Relaxed surfaces of LiCoSn4 (I4/mcm)

Miller indices refer to the conventional cell with roughly a = 6.4 Å, c = 11.3 Å. A slab's termination, or an adsorbate's site, needn't be the most stable one. Unless it was free, the lattice is the bulk crystal's, which may come from another functional.

A (001) slab (4 Co, 4 Li and 16 Sn atoms), relaxed in PBEsol:
24
Lattice="6.422 0 0 0 6.422 0 0 0 25.7025" pbc="T T F"
Li 0 0 7.292
Sn 4.276 1.156 8.659
Sn 1.156 2.146 8.659
Sn 5.266 4.276 8.659
Sn 2.146 5.266 8.659
Co 3.211 3.211 10.135
Co 0 0 10.169
Sn 2.161 1.03 11.229
Sn 5.392 2.161 11.229
Sn 1.03 4.26 11.229
Sn 4.26 5.392 11.229
Li 3.211 3.211 12.821
Li 0 0 12.881
Sn 2.181 1.05 14.473
Sn 5.372 2.181 14.473
Sn 1.05 4.241 14.473
Sn 4.241 5.372 14.473
Co 3.211 3.211 15.534
Co 0 0 15.568
Sn 4.366 1.065 17.044
Sn 1.065 2.055 17.044
Sn 5.357 4.366 17.044
Sn 2.055 5.357 17.044
Li 3.211 3.211 18.411

A (102) slab (10 Co, 10 Li and 40 Sn atoms), relaxed in PBEsol:
60
Lattice="6.422 0 0 0 17.1884 0 0 0 23.7487" pbc="T T F"
Sn 5.086 7.852 7.245
Sn 1.336 16.447 7.245
Li 3.258 1.53 7.365
Sn 1.942 4.191 7.396
Li 3.164 10.124 7.365
Sn 4.48 12.785 7.396
Sn 1.975 7.422 7.779
Sn 4.447 16.016 7.779
Sn 5.317 3.444 8.019
Co 0.002 5.83 8.044
Sn 1.105 12.038 8.019
Co 6.42 14.424 8.044
Sn 1.072 1.629 9.301
Sn 4.149 5.856 9.303
Sn 5.35 10.223 9.301
Sn 2.273 14.45 9.303
Co 3.186 3.345 9.797
Co 3.236 11.939 9.797
Li 6.418 7.641 9.871
Li 0.004 16.235 9.871
Sn 4.229 0.817 10.143
Sn 1.07 4.963 10.145
Sn 2.193 9.412 10.143
Sn 5.352 13.557 10.145
Sn 5.349 3.292 11.316
Sn 1.073 11.886 11.316
Sn 4.303 7.876 11.692
Sn 2.119 16.47 11.692
Co 6.403 0.894 11.874
Li 3.211 5.191 11.874
Co 0.019 9.489 11.874
Li 3.211 13.786 11.874
Sn 2.119 2.507 12.057
Sn 4.303 11.101 12.057
Sn 1.073 7.091 12.433
Sn 5.349 15.685 12.433
Sn 4.229 0.971 13.605
Sn 5.352 5.42 13.603
Sn 2.193 9.565 13.605
Sn 1.07 14.014 13.603
Li 0.004 2.742 13.878
Li 6.418 11.336 13.878
Co 3.236 7.038 13.952
Co 3.186 15.632 13.952
Sn 1.072 0.16 14.448
Sn 2.273 4.527 14.445
Sn 5.35 8.754 14.448
Sn 4.149 13.121 14.445
Co 6.42 4.553 15.704
Sn 1.105 6.939 15.729
Co 0.002 13.148 15.704
Sn 5.317 15.533 15.729
Sn 4.447 2.961 15.97
Sn 1.975 11.555 15.97
Li 3.258 0.259 16.384
Sn 4.48 6.192 16.352
Li 3.164 8.853 16.384
Sn 1.942 14.786 16.352
Sn 1.336 2.53 16.503
Sn 5.086 11.125 16.503

A (110) slab (6 Co, 6 Li and 24 Sn atoms), relaxed in PBEsol with the first 12 atoms held:
36
Lattice="7.2965 0 0 -1.6443 7.1088 0 0 0 26.4079" pbc="T T F"
Sn 6.554 1.581 11.681
Sn 3.568 1.974 11.681
Sn 1.119 3.921 11.681
Sn 0.063 6.742 11.681
Sn 5.464 4.358 13.176
Sn 3.014 6.305 13.176
Li 0 0 13.952
Co 5.061 1.777 13.952
Li 2.826 3.554 13.952
Co 0.591 5.332 13.952
Sn 2.638 0.803 14.727
Sn 0.188 2.751 14.727
Sn 5.573 0.417 7.114
Sn 4.549 3.138 7.114
Sn 2.032 5.139 7.114
Sn -0.85 5.524 7.114
Sn 2.705 0.75 8.524
Sn 0.121 2.805 8.524
Li 0.032 0.04 9.396
Li 2.794 3.514 9.396
Co 5.061 1.777 9.524
Co 0.591 5.332 9.524
Sn 5.437 4.38 10.103
Sn 3.042 6.284 10.103
Sn 5.65 0.35 16.207
Sn 4.472 3.204 16.207
Sn 2.114 5.079 16.207
Sn -0.932 5.584 16.207
Sn 2.572 0.856 17.717
Sn 0.255 2.698 17.717
Co 5.061 1.777 18.238
Co 0.591 5.332 18.238
Li 0.009 0.011 18.884
Li 2.818 3.544 18.884
Sn 5.638 4.22 19.177
Sn 2.84 6.444 19.177

A (114) slab (10 Co, 10 Li and 40 Sn atoms), relaxed in PBEsol:
60
Lattice="9.082 0 0 4.541 10.7286 0 0 0 26.9606" pbc="T T F"
Sn 11.353 5.69 7.413
Sn 6.812 4.268 8.115
Sn 4.117 7.993 8.392
Sn 9.506 7.993 8.392
Li 4.516 0.093 8.47
Li 9.107 0.093 8.47
Sn 3.846 2.944 8.707
Sn 9.777 2.944 8.707
Co 4.54 5.5 8.974
Co 9.083 5.5 8.974
Sn 6.812 6.949 9.258
Sn 6.812 1.511 9.523
Sn 2.271 0.201 10.234
Sn 11.353 5.498 10.299
Sn 5.339 4.117 11.005
Sn 8.284 4.117 11.005
Co 4.556 1.548 11.125
Co 9.067 1.548 11.125
Sn 9.853 9.63 11.066
Sn 12.852 9.63 11.066
Li 4.576 6.916 11.156
Li 9.047 6.916 11.156
Sn 2.271 2.832 11.636
Sn 6.812 8.423 11.959
Sn 6.812 1.525 12.542
Sn 11.353 7.075 12.876
Sn 0.784 0.239 13.275
Sn 3.757 0.239 13.275
Li 4.541 3.04 13.48
Li 9.082 3.04 13.48
Co 4.541 8.405 13.48
Co 9.082 8.405 13.48
Sn 5.325 5.842 13.686
Sn 8.298 5.842 13.686
Sn 11.353 9.735 14.085
Sn 2.271 4.556 14.418
Sn 6.812 8.386 15.002
Sn 6.812 3.249 15.325
Co 4.526 4.532 15.835
Co 9.097 4.532 15.835
Li 4.576 9.894 15.805
Li 9.047 9.894 15.805
Sn 3.77 7.179 15.895
Sn 9.853 7.179 15.895
Sn 3.743 1.964 15.956
Sn 9.88 1.964 15.956
Sn 6.812 0.583 16.661
Sn 6.812 5.88 16.726
Sn 2.271 4.57 17.437
Sn 6.812 9.86 17.702
Co 4.542 0.58 17.986
Co 9.081 0.58 17.986
Sn 5.236 3.136 18.253
Sn 8.387 3.136 18.253
Li 4.566 5.988 18.491
Li 9.057 5.988 18.491
Sn 4.117 8.816 18.569
Sn 9.506 8.816 18.569
Sn 2.271 1.812 18.845
Sn 6.812 0.391 19.548

A (211) slab (16 Co, 16 Li and 64 Sn atoms), relaxed in PBEsol:
96
Lattice="11.65 0 0 1.4804 14.5178 0 0 0 25.4212" pbc="T T F"
Li 4.351 9.858 7.209
Sn 10.343 1.918 7.693
Sn 11.058 9.166 7.698
Sn 5.115 12.659 7.948
Sn 4.368 5.41 7.991
Sn 7.614 0.491 8.173
Li 7.23 5.064 8.191
Sn 8.334 7.723 8.16
Li 7.995 12.351 8.159
Co 5.112 0.198 8.296
Co 5.806 7.532 8.304
Sn 1.274 3.6 8.521
Sn 1.108 6.584 8.478
Sn 1.932 10.872 8.526
Sn 1.882 13.879 8.479
Sn 5.764 2.697 8.827
Sn 9.941 4.841 8.942
Sn 6.597 9.976 8.878
Sn 10.667 12.106 8.944
Sn 2.908 0.951 9.31
Co 8.486 2.604 9.433
Sn 3.578 8.138 9.383
Co 9.221 9.858 9.436
Li 9.833 0.188 10.001
Li 10.556 7.436 10.004
Sn 6.052 6.716 10.616
Sn 6.792 13.962 10.618
Co 12.01 5.062 10.69
Sn 3.096 5.17 10.749
Co 12.763 12.317 10.663
Sn 3.867 12.45 10.707
Sn 10.668 2.733 10.928
Sn 11.404 9.987 10.922
Sn 7.541 4.18 11.249
Li 1.795 2.686 11.287
Li 2.533 9.967 11.282
Sn 8.303 11.445 11.27
Sn 7.622 1.153 11.424
Sn 8.374 8.407 11.44
Sn 4.627 2.568 11.64
Sn 5.373 9.83 11.64
Sn 0.525 0.124 11.665
Sn 1.235 7.383 11.68
Co 3.169 0.283 12.022
Co 3.893 7.545 12.021
Sn 9.882 5.781 12.168
Sn 10.646 13.057 12.158
Li 5.309 5.14 12.708
Li 6.051 12.399 12.714
Sn 0.715 4.482 13.264
Sn 1.478 11.758 13.253
Co 6.711 2.738 13.399
Co 7.467 9.994 13.4
Sn 10.125 10.156 13.741
Sn 5.253 0.453 13.781
Sn 9.355 2.898 13.757
Sn 5.988 7.709 13.781
Sn 2.258 1.869 13.997
Sn 2.987 9.132 13.981
Li 8.085 0.335 14.134
Li 8.827 7.572 14.139
Sn 3.057 6.094 14.151
Sn 3.819 13.359 14.173
Sn 10.862 0.288 14.493
Sn 11.606 7.552 14.499
Sn 7.494 5.089 14.714
Sn 8.264 12.369 14.672
Co 11.001 12.477 14.732
Sn 4.568 3.577 14.803
Co 10.247 5.222 14.759
Sn 5.309 10.824 14.805
Li 11.697 2.833 15.42
Li 12.455 10.103 15.417
Co 1.394 0.418 15.988
Co 2.139 7.681 15.985
Sn 7.782 9.401 16.038
Sn 6.972 2.07 16.112
Sn 0.693 5.433 16.477
Sn 4.763 7.563 16.543
Sn 1.419 12.698 16.479
Sn 4.116 0.324 16.595
Sn 9.479 3.66 16.942
Sn 9.428 6.667 16.895
Sn 10.252 10.955 16.943
Sn 10.086 13.939 16.901
Co 4.768 2.823 17.125
Co 5.555 10.007 17.117
Sn 2.266 2.53 17.248
Li 4.13 12.475 17.23
Li 3.365 5.188 17.262
Sn 3.026 9.816 17.261
Sn 6.993 12.129 17.43
Sn 6.246 4.88 17.473
Sn 11.187 1.103 17.728
Sn 11.953 8.373 17.724
Li 7.009 7.681 18.212

A (112) slab (6 Co, 6 Li and 24 Sn atoms), relaxed in PBEsol:
36
Lattice="7.2965 0 0 0 9.082 0 0 0 24.9433" pbc="T T F"
Li 0.114 9.06 7.174
Sn 1.828 2.329 7.679
Sn 4.549 0.483 7.862
Sn 4.539 3.944 7.923
Sn 0.939 6.768 8.704
Sn 3.878 6.793 8.884
Co 2.298 0.042 9.103
Co 2.306 4.527 9.145
Sn 7.089 3.826 9.744
Sn 7.072 0.802 9.857
Sn 2.917 2.269 10.388
Li 4.504 4.592 10.732
Li 4.489 9.031 10.74
Sn 6.205 6.816 11.019
Sn 1.795 5.316 11.523
Sn 1.792 8.293 11.486
Sn 5.228 2.294 12.349
Co 6.706 0.038 12.472
Co 6.706 4.531 12.472
Sn 0.887 2.294 12.594
Sn 4.319 5.316 13.42
Sn 4.322 8.293 13.457
Sn 7.206 6.816 13.924
Li 1.611 4.592 14.212
Li 1.625 9.031 14.203
Sn 3.198 2.269 14.556
Sn 6.339 0.802 15.086
Sn 6.322 3.826 15.2
Co 3.817 0.042 15.84
Co 3.808 4.527 15.798
Sn 2.237 6.793 16.059
Sn 5.176 6.768 16.239
Sn 1.576 3.944 17.02
Sn 1.565 0.483 17.081
Sn 4.286 2.329 17.264
Li 6.001 9.06 17.769

A (100) slab (8 Co, 8 Li and 32 Sn atoms), relaxed in PBEsol:
48
Lattice="6.422 0 0 0 11.4225 0 0 0 26.0275" pbc="T T F"
Sn 1.277 2.052 7.058
Sn 5.145 3.659 7.058
Sn 5.145 7.763 7.058
Sn 1.277 9.37 7.058
Li 3.231 0 7.937
Li 3.191 5.711 7.937
Co 3.211 2.856 8.498
Co 3.211 8.567 8.498
Sn 5.395 1.557 9.208
Sn 1.027 4.154 9.208
Sn 1.027 7.268 9.208
Sn 5.395 9.866 9.208
Sn 2.087 1.515 10.358
Sn 4.335 4.196 10.358
Sn 4.335 7.226 10.358
Sn 2.087 9.908 10.358
Li 6.379 0 11.393
Co 0 2.856 11.41
Li 0.043 5.711 11.393
Co 0 8.567 11.41
Sn 4.266 1.564 12.483
Sn 2.156 4.147 12.483
Sn 2.156 7.275 12.483
Sn 4.266 9.859 12.483
Sn 1.055 1.564 13.544
Sn 5.367 4.147 13.544
Sn 5.367 7.275 13.544
Sn 1.055 9.859 13.544
Li 3.168 0 14.635
Co 3.211 2.856 14.618
Li 3.254 5.711 14.635
Co 3.211 8.567 14.618
Sn 5.298 1.515 15.669
Sn 1.124 4.196 15.669
Sn 1.124 7.226 15.669
Sn 5.298 9.908 15.669
Sn 2.184 1.557 16.819
Sn 4.238 4.154 16.819
Sn 4.238 7.268 16.819
Sn 2.184 9.866 16.819
Co 0 2.856 17.53
Co 0 8.567 17.53
Li 0.02 0 18.09
Li 6.402 5.711 18.09
Sn 4.488 2.052 18.97
Sn 1.934 3.659 18.97
Sn 1.934 7.763 18.97
Sn 4.488 9.37 18.97

A (312) slab (12 Co, 12 Li and 48 Sn atoms), relaxed in PBEsol:
72
Lattice="7.2965 0 0 3.2886 16.8709 0 0 0 25.9723" pbc="T T F"
Sn 8.877 8.284 7.231
Sn 1.59 5.316 7.351
Co 6.663 9.487 7.731
Li 8.909 11.054 7.911
Sn 6.094 11.912 8.005
Sn 4.36 14.471 7.96
Li 7.25 2.596 8.12
Sn 6.257 7.047 8.33
Sn 4.137 9.727 8.4
Sn 4.322 2.783 8.976
Sn 6.752 16.279 9.02
Sn 8.79 13.577 9.102
Sn 9.733 16.67 9.137
Co 2.092 4.007 9.422
Co 3.875 12.306 9.384
Li 4.343 5.518 9.794
Sn 1.76 6.604 10.009
Sn 7.308 9.348 10.095
Sn 1.685 1.567 10.235
Sn 6.933 4.452 10.236
Li 6.132 13.794 10.196
Sn 4.285 8.184 10.955
Sn 2.374 10.958 11.001
Co 8.362 15.359 11.099
Co 6.695 6.987 11.17
Sn 3.518 14.217 11.194
Sn 5.374 11.304 11.26
Sn 4.683 1.173 11.546
Sn 2.791 3.921 11.857
Li 7.284 0.031 11.957
Li 8.946 8.473 12.145
Sn 7.832 12.944 12.249
Sn 5.973 15.842 12.197
Sn 7.116 2.745 12.784
Sn 5.219 5.535 12.814
Co 2.256 1.51 12.943
Co 3.858 9.921 13.03
Sn 8.193 5.896 13.158
Sn 6.296 8.686 13.189
Sn 8.868 15.358 13.724
Li 4.466 2.958 13.828
Sn 3.431 12.459 13.776
Li 6.127 11.4 14.015
Sn 3.323 7.509 14.115
Sn 8.728 10.258 14.426
Sn 0.741 0.127 14.712
Co 6.716 4.444 14.802
Sn 5.885 14.084 14.778
Co 8.338 12.942 14.873
Sn 3.741 0.473 14.971
Sn 1.83 3.247 15.017
Sn 6.478 6.979 15.736
Sn 4.43 9.864 15.737
Li 3.271 14.507 15.776
Sn 6.103 2.083 15.877
Sn 4.355 4.827 15.964
Li 1.771 5.913 16.178
Co 4.023 7.424 16.551
Co 5.528 15.996 16.589
Sn 6.967 11.631 16.835
Sn 7.91 14.725 16.87
Sn 1.792 8.648 16.996
Sn 2.651 12.023 16.953
Sn 1.978 1.704 17.572
Sn 7.154 4.384 17.642
Li 6.161 8.835 17.853
Sn 5.043 13.83 18.012
Sn 3.31 16.389 17.967
Li 4.502 0.377 18.061
Co 6.748 1.944 18.242
Sn 4.524 6.115 18.622
Sn 4.534 3.147 18.741

A (312) slab (12 Co, 12 Li and 48 Sn atoms), relaxed in PBEsol:
72
Lattice="7.2965 0 0 3.2886 16.8709 0 0 0 25.7606" pbc="T T F"
Sn 1.534 3.343 7.247
Sn 3.008 0.685 7.407
Co 6.627 4.517 7.638
Li 1.562 6.144 7.797
Sn 4.372 9.549 7.841
Sn 6.083 6.965 7.951
Li 3.343 14.571 7.983
Sn 4.047 4.859 8.239
Sn 5.807 2.25 8.325
Sn 6.782 11.356 8.889
Sn 7.737 14.789 8.888
Sn 8.796 8.693 8.962
Sn 2.469 11.771 9.01
Co 3.861 7.387 9.285
Co 5.502 16.058 9.323
Sn 1.721 1.728 9.867
Li 4.405 0.579 10.035
Sn 7.305 4.458 10.003
Li 6.134 8.888 10.094
Sn 5.043 13.571 10.09
Sn 10.29 16.411 10.068
Sn 4.2 3.294 10.888
Sn 2.345 6.072 10.915
Co 6.638 2.066 11.015
Co 8.368 10.456 10.979
Sn 3.511 9.316 11.077
Sn 5.358 6.403 11.17
Sn 7.983 13.13 11.44
Li 3.304 12.021 11.822
Sn 6.084 15.892 11.768
Li 1.615 3.587 12.055
Sn 5.978 10.94 12.08
Sn 7.823 8.055 12.157
Sn 3.136 14.752 12.664
Sn 5.23 0.658 12.764
Co 5.549 13.485 12.812
Co 3.855 5.038 12.949
Sn 0.884 0.995 12.997
Sn 6.268 3.771 13.097
Sn 8.876 10.468 13.604
Sn 3.425 7.584 13.681
Li 7.788 14.936 13.705
Li 6.099 6.503 13.939
Sn 3.319 2.631 13.992
Sn 1.42 5.393 14.321
Sn 4.045 12.12 14.591
Sn 5.892 9.208 14.683
Co 10.062 16.457 14.746
Co 8.332 8.068 14.781
Sn 7.058 12.451 14.846
Sn 5.203 15.23 14.873
Li 1.71 1.074 15.726
Sn 6.41 2.113 15.693
Sn 4.361 4.953 15.67
Li 3.269 9.636 15.667
Sn 9.395 14.066 15.757
Sn 7.682 16.796 15.894
Co 3.901 2.465 16.438
Co 5.542 11.137 16.475
Sn 6.935 6.753 16.75
Sn 7.904 9.831 16.799
Sn 1.666 3.735 16.873
Sn 2.621 7.168 16.872
Sn 3.596 16.274 17.436
Sn 5.356 13.664 17.521
Li 6.061 3.952 17.778
Sn 3.321 11.559 17.81
Sn 5.031 8.975 17.92
Li 7.841 12.38 17.963
Co 2.776 14.007 18.123
Sn 3.106 0.968 18.353
Sn 7.869 15.181 18.513

A (321) slab (12 Co, 12 Li and 48 Sn atoms), relaxed in PBEsol with the first 27 atoms held:
72
Lattice="7.2965 0 0 0.4625 18.3431 0 0 0 25.0424" pbc="T T F"
Sn 2.763 3.65 10.66
Co 1.053 13.177 10.751
Sn 1.456 10.485 10.863
Sn 5.213 5.537 11.142
Sn 0.902 5.918 11.239
Li 3.289 14.899 11.191
Sn 4.659 0.97 11.518
Co 5.524 16.621 11.631
Sn 3.352 7.805 11.721
Sn 7.108 2.857 12
Li 0 0 12.07
Sn 0.651 15.486 12.141
Sn 4.407 10.538 12.42
Co 2.235 1.722 12.51
Sn 3.1 17.373 12.623
Sn 6.857 12.425 12.902
Li 4.47 3.444 12.95
Sn 2.546 12.806 12.999
Sn 6.303 7.858 13.278
Co 6.706 5.166 13.39
Sn 4.996 14.693 13.481
Li 1.644 6.888 13.83
Sn 1.456 9.745 13.76
Sn 1.833 4.03 13.9
Sn 6.052 17.425 14.179
Co 3.88 8.609 14.27
Sn 4.282 5.917 14.383
Sn 7.181 7.944 7.147
Sn 2.356 10.006 7.645
Li 7.17 1.223 7.665
Sn 5.264 10.404 7.666
Sn 1.556 5.448 7.923
Li 4.322 4.668 8.13
Sn 0.55 12.409 8.121
Sn 4.294 1.766 8.449
Co 2.02 2.978 8.444
Sn 4.306 7.463 8.495
Sn 1.545 15.045 8.829
Sn 6.839 3.629 9.047
Co 6.686 6.32 9.165
Sn 3.969 16.979 9.4
Sn 6.911 17.34 9.425
Li 1.663 7.959 9.47
Sn 3.403 12.377 9.572
Sn 1.63 0.917 9.945
Co 3.859 9.697 9.988
Sn 5.984 14.336 10.196
Sn 6.326 8.683 10.306
Li 6.095 11.488 10.266
Sn 0.729 0.837 14.63
Sn 3.741 1.391 14.738
Li 6.076 10.434 14.661
Co 1.018 12.086 14.992
Sn 6.113 3.152 15.083
Sn 0.698 14.737 15.056
Sn 3.051 16.524 15.514
Sn 3.431 10.897 15.673
Co 5.554 15.519 15.821
Li 3.304 13.707 15.943
Sn 7.348 5.9 15.998
Sn 6.089 12.945 16.3
Sn 5.528 8.318 16.433
Sn 2.564 7.814 16.51
Co 2.313 0.562 16.652
Sn 2.047 3.335 16.858
Sn 0.572 10.386 16.919
Li 0.491 16.984 16.859
Co 6.786 3.806 17.333
Sn 4.541 5.065 17.296
Sn 4.987 17.615 17.313
Sn 0.083 1.369 17.706
Li 4.541 2.142 17.709

A (211) slab (8 Co, 8 Li and 32 Sn atoms), relaxed in PBEsol with the first 21 atoms held:
48
Lattice="7.2965 0 0 -1.1818 11.5899 0 0 0 24.8686" pbc="T T F"
Sn 4.659 1.043 10.367
Sn 6.303 8.755 10.401
Sn 5.213 5.614 10.688
Li 0 0 10.765
Sn 0.902 5.976 10.842
Sn -0.188 2.835 11.13
Sn 1.456 10.547 11.164
Co 2.235 1.635 11.462
Sn 3.352 7.768 11.605
Li 4.47 3.27 12.158
Sn 4.407 10.363 12.711
Co 6.706 4.905 12.854
Sn 1.833 3.706 13.186
Sn 6.303 7.583 13.152
Sn 0.742 0.565 13.474
Sn 3.728 0.926 13.628
Li 1.644 6.54 13.551
Sn 4.282 5.498 13.949
Sn 1.456 9.375 13.915
Co 3.88 8.176 14.247
Sn 6.178 2.718 14.391
Sn -0.131 8.621 7.153
Sn 4.413 2.275 7.582
Li 4.421 5.196 7.603
Sn 1.617 6.023 7.607
Co 2.172 3.549 7.734
Sn 2.251 10.561 7.973
Sn 5.196 11.064 8.007
Sn -0.369 3.955 8.303
Sn 4.3 7.944 8.335
Sn 1.612 1.3 8.787
Co -0.604 6.67 8.85
Li 1.65 8.264 9.442
Sn 2.852 3.859 10.066
Co 3.873 9.943 10.15
Li 6.1 9.895 14.904
Sn 0.001 5.327 15.51
Co 1.067 11.463 15.475
Sn 2.085 2.513 15.982
Sn 3.444 10.259 15.969
Sn 2.545 7.177 16.324
Sn 5.511 7.592 16.369
Co 6.904 3.068 16.687
Sn 0.073 0.546 16.824
Li 4.61 1.382 16.763
Sn 4.637 4.299 16.847
Sn 0.572 9.55 17.207
Li 1.778 4.707 17.689

A (321) slab (12 Co, 12 Li and 48 Sn atoms), relaxed in PBEsol with the first 30 atoms held:
72
Lattice="7.2965 0 0 0.4625 18.3431 0 0 0 25.37" pbc="T T F"
Sn 2.763 3.65 10.66
Co 1.053 13.177 10.751
Sn 1.456 10.485 10.863
Sn 5.213 5.537 11.142
Sn 0.902 5.918 11.239
Li 3.289 14.899 11.191
Sn 4.659 0.97 11.518
Co 5.524 16.621 11.631
Sn 3.352 7.805 11.721
Sn 7.108 2.857 12
Li 0 0 12.07
Sn 0.651 15.486 12.141
Sn 4.407 10.538 12.42
Co 2.235 1.722 12.51
Sn 3.1 17.373 12.623
Sn 6.857 12.425 12.902
Li 4.47 3.444 12.95
Sn 2.546 12.806 12.999
Sn 6.303 7.858 13.278
Co 6.706 5.166 13.39
Sn 4.996 14.693 13.481
Li 1.644 6.888 13.83
Sn 1.456 9.745 13.76
Sn 1.833 4.03 13.9
Sn 6.052 17.425 14.179
Co 3.88 8.609 14.27
Sn 4.282 5.917 14.383
Sn 0.742 0.969 14.662
Li 6.115 10.331 14.71
Sn 3.728 1.35 14.759
Sn 7.173 7.954 7.16
Sn 2.356 10.01 7.649
Sn 5.266 10.405 7.673
Sn 1.581 5.457 7.983
Li 4.384 4.645 8.129
Sn 0.553 12.42 8.124
Co 2.104 3 8.429
Sn 4.381 1.749 8.536
Sn 4.303 7.456 8.495
Sn 1.528 15.069 8.829
Sn 6.888 3.536 9.019
Co 6.694 6.312 9.168
Sn 3.944 16.995 9.415
Sn 6.887 17.417 9.392
Li 1.663 7.968 9.478
Sn 3.397 12.388 9.561
Sn 1.571 0.95 9.882
Co 3.854 9.695 9.989
Sn 5.984 14.367 10.189
Sn 6.324 8.689 10.297
Li 6.09 11.508 10.268
Co 1.023 12.087 14.994
Sn 6.077 3.183 15.117
Sn 0.696 14.744 15.053
Sn 3.045 16.549 15.508
Sn 3.445 10.939 15.644
Co 5.545 15.523 15.822
Sn 7.28 5.939 15.92
Li 3.298 13.741 15.955
Sn 6.075 12.945 16.266
Sn 2.512 7.946 16.46
Sn 5.484 8.302 16.48
Co 2.312 0.564 16.683
Li 0.484 17.038 16.817
Sn 2.106 3.261 16.858
Sn 0.575 10.418 16.945
Co 6.878 3.848 17.343
Sn 4.975 17.59 17.34
Sn 4.621 5.07 17.396
Li 4.602 2.118 17.711
Sn 0.102 1.386 17.766
Li 1.756 5.705 18.155
